Relaxed structures: Pm-3n V3Sn(110) on Pm-3m BaSnO3(110)

2 cells of V3Sn(110) on 3 of BaSnO3(110), with [1-10] along [1-11]; the film is strained by +2.5% and +2.5% in the plane and −2.6% along its normal. The learned potential PET-MAD placed the film on the substrate, for up to three pairs of terminations. DFT then relaxed up to 6 Å on each side of the interface, with the rest of the substrate held and the rest of the film rigid, and the same atoms of each slab alone.

The interface (21 Ba, 63 O, 37 Sn and 48 V atoms), relaxed in r2SCAN+rVV10:
169
Lattice="4.1233 5.8312 0 -8.2465 5.8312 0 0 0 48" pbc="T T F"
O -6.184 4.471 7.14
O -2.061 4.47 7.14
O 2.063 4.471 7.14
Ba -4.122 5.684 8.148
Ba 0.001 5.684 8.148
Ba -4.122 11.515 8.148
O 0.001 2.621 8.292
O -4.122 8.452 8.292
O 0.001 8.452 8.292
Sn -2.06 2.974 8.389
Sn 2.063 2.974 8.389
Sn -2.06 8.805 8.389
O -6.185 7.136 9.587
O -2.061 7.136 9.587
O 2.062 7.136 9.587
O -2.065 4.23 9.96
O 2.058 4.23 9.96
O -2.065 10.061 9.96
O -0.001 0.017 11.219
Sn -6.185 5.826 11.223
O -4.124 5.848 11.219
Sn -2.062 5.826 11.223
O -0.001 5.848 11.219
Sn 2.061 5.826 11.223
Ba -0.002 2.889 11.27
Ba -4.126 8.72 11.27
Ba -0.003 8.72 11.27
O -2.062 1.458 12.692
O -6.185 4.373 12.692
O -2.062 4.373 12.692
O 2.062 4.373 12.692
O -6.185 7.289 12.692
O -2.062 7.289 12.692
Ba 0 0 14.15
O -4.123 2.916 14.15
Sn -2.062 2.916 14.15
O 0 2.916 14.15
Sn 2.062 2.916 14.15
Ba -4.123 5.831 14.15
Ba 0 5.831 14.15
O -4.123 8.747 14.15
Sn -2.062 8.747 14.15
O -2.062 1.458 15.607
O -6.185 4.373 15.607
O -2.062 4.373 15.607
O 2.062 4.373 15.607
O -6.185 7.289 15.607
O -2.062 7.289 15.607
O 0 0 17.065
Ba -4.123 2.916 17.065
Ba 0 2.916 17.065
Sn -6.185 5.831 17.065
O -4.123 5.831 17.065
Sn -2.062 5.831 17.065
O 0 5.831 17.065
Sn 2.062 5.831 17.065
Ba -4.123 8.747 17.065
O -2.062 1.458 18.523
O -6.185 4.373 18.523
O -2.062 4.373 18.523
O 2.062 4.373 18.523
O -6.185 7.289 18.523
O -2.062 7.289 18.523
Ba 0 0 19.981
O -4.123 2.916 19.981
Sn -2.062 2.916 19.981
O 0 2.916 19.981
Sn 2.062 2.916 19.981
Ba -4.123 5.831 19.981
Ba 0 5.831 19.981
O -4.123 8.747 19.981
Sn -2.062 8.747 19.981
O -2.062 1.458 21.439
O -6.185 4.373 21.439
O -2.062 4.373 21.439
O 2.062 4.373 21.439
O -6.185 7.289 21.439
O -2.062 7.289 21.439
Ba -0.011 2.911 22.801
Ba -4.115 2.951 22.796
O 0.009 5.909 22.845
Sn -6.185 5.808 22.912
Sn -2.075 5.847 22.898
Sn 2.079 5.822 22.878
Ba -4.113 8.724 22.924
O -4.119 11.597 22.904
O -4.126 5.79 22.963
O -1.881 4.402 24.344
O -1.869 1.401 24.406
O -6.146 7.255 24.367
O 1.98 4.349 24.488
O -2.216 7.302 24.533
O -2.175 10.261 24.508
O -4.059 2.904 25.368
Ba -0.024 6.035 25.505
Ba -4.183 11.558 25.758
Sn 1.893 2.807 25.891
Sn -2.099 2.932 25.861
Ba -4.051 5.85 25.881
Sn -1.87 8.838 26.042
O -4.307 8.724 26.232
O 0.101 4.124 27.214
O -1.365 5.999 27.819
O 1.482 6.941 27.834
V -4.083 8.907 28.129
V -1.598 4.149 28.227
O -5.721 5.769 28.172
V 0.729 2.672 28.358
V 0.595 5.423 28.466
V -5.454 3.936 28.978
V -1.175 1.119 29.179
V -7.417 5.379 29.169
V 0.614 8.164 29.159
V -5.003 6.866 29.503
V -1.51 6.863 29.518
V 2.378 3.851 29.777
V -0.502 3.914 30.205
Sn -3.247 4.759 30.537
Sn -3.265 8.857 30.701
Sn 0.92 1.697 30.878
Sn 0.899 6.099 30.974
V -5.829 5.303 31.478
V 3.534 5.315 31.516
V -0.644 8.369 31.479
V -1.808 2.478 31.554
V 0.895 3.888 32.547
V -1.266 5.322 32.485
V -3.245 6.778 32.467
V -5.268 8.27 32.497
V -3.729 3.928 33.237
V -2.728 9.731 33.288
V 0.359 0.939 33.402
V 1.442 6.846 33.442
Sn -1.169 3.159 34.117
Sn 2.956 4.618 34.116
Sn -5.292 6.075 34.117
Sn -1.167 7.533 34.116
V 1.42 2.448 34.912
V 0.369 5.331 34.909
V -2.703 5.364 34.912
V -3.755 8.246 34.909
V -1.169 0.972 35.814
V -3.231 2.431 35.814
V -5.292 3.888 35.814
V -7.354 5.346 35.814
V -0.638 3.912 36.726
V 2.423 3.87 36.727
V -4.761 6.828 36.726
V -1.7 6.785 36.727
Sn 0.89 1.697 37.473
Sn -3.234 4.612 37.473
Sn 0.895 6.081 37.475
Sn -3.228 8.996 37.475
V -1.729 2.37 38.365
V -5.852 5.285 38.365
V 3.513 5.413 38.365
V -0.611 8.329 38.365
V 0.894 3.887 39.121
V -1.172 5.347 39.123
V -3.229 6.803 39.121
V -5.295 8.262 39.123
V 0.375 0.97 40.034
V -3.748 3.885 40.034
V 1.415 6.816 40.037
V -2.708 9.731 40.037
Sn -1.158 3.171 40.912
Sn 2.949 4.606 40.912
Sn -5.281 6.087 40.912
Sn -1.174 7.521 40.912

The strained slab of Pm-3n V3Sn(110) alone (16 Sn and 48 V atoms), relaxed in r2SCAN+rVV10:
64
Lattice="4.1233 5.8312 0 -8.2465 5.8312 0 0 0 25.92" pbc="T T F"
V -1.75 4.78 6.524
V -0.169 5.596 6.594
V 1.039 2.499 6.844
V -3.792 8.596 6.864
V -1.14 1.078 7.737
V -3.251 2.444 7.691
V -5.384 3.807 7.729
V -7.411 5.314 7.745
V -1.843 7.09 8.138
V -4.768 7.042 8.236
V 2.421 3.762 8.264
V -0.47 3.698 8.38
Sn -3.117 4.772 9.092
Sn 0.774 6.02 9.198
Sn 0.968 1.666 9.378
Sn -3.299 9.03 9.424
V -1.746 2.381 9.921
V -5.736 5.327 9.931
V 3.397 5.411 9.944
V -0.627 8.364 9.859
V 0.875 3.926 10.934
V -3.236 6.779 10.925
V -1.192 5.351 10.996
V -5.304 8.268 11.007
V -3.729 3.94 11.759
V 1.409 6.807 11.794
V 0.358 0.956 11.877
V -2.692 9.773 11.893
Sn -1.172 3.173 12.569
Sn 2.953 4.632 12.568
Sn -5.296 6.089 12.569
Sn -1.171 7.547 12.568
V 1.416 2.462 13.365
V 0.365 5.345 13.361
V -2.707 5.378 13.365
V -3.758 8.261 13.361
V -1.173 0.986 14.267
V -3.235 2.445 14.266
V -5.296 3.902 14.267
V -7.358 5.361 14.266
V -0.642 3.926 15.178
V 2.419 3.884 15.179
V -4.765 6.842 15.178
V -1.704 6.799 15.179
Sn 0.886 1.711 15.925
Sn -3.237 4.627 15.925
Sn 0.891 6.095 15.928
Sn -3.232 9.01 15.928
V -1.733 2.384 16.818
V -5.856 5.3 16.818
V 3.509 5.427 16.818
V -0.614 8.343 16.818
V 0.89 3.901 17.574
V -1.175 5.361 17.576
V -3.233 6.817 17.574
V -5.299 8.276 17.576
V 0.371 0.984 18.487
V -3.752 3.899 18.487
V 1.411 6.83 18.489
V -2.712 9.745 18.489
Sn -1.162 3.185 19.365
Sn 2.946 4.62 19.364
Sn -5.285 6.101 19.365
Sn -1.178 7.536 19.364
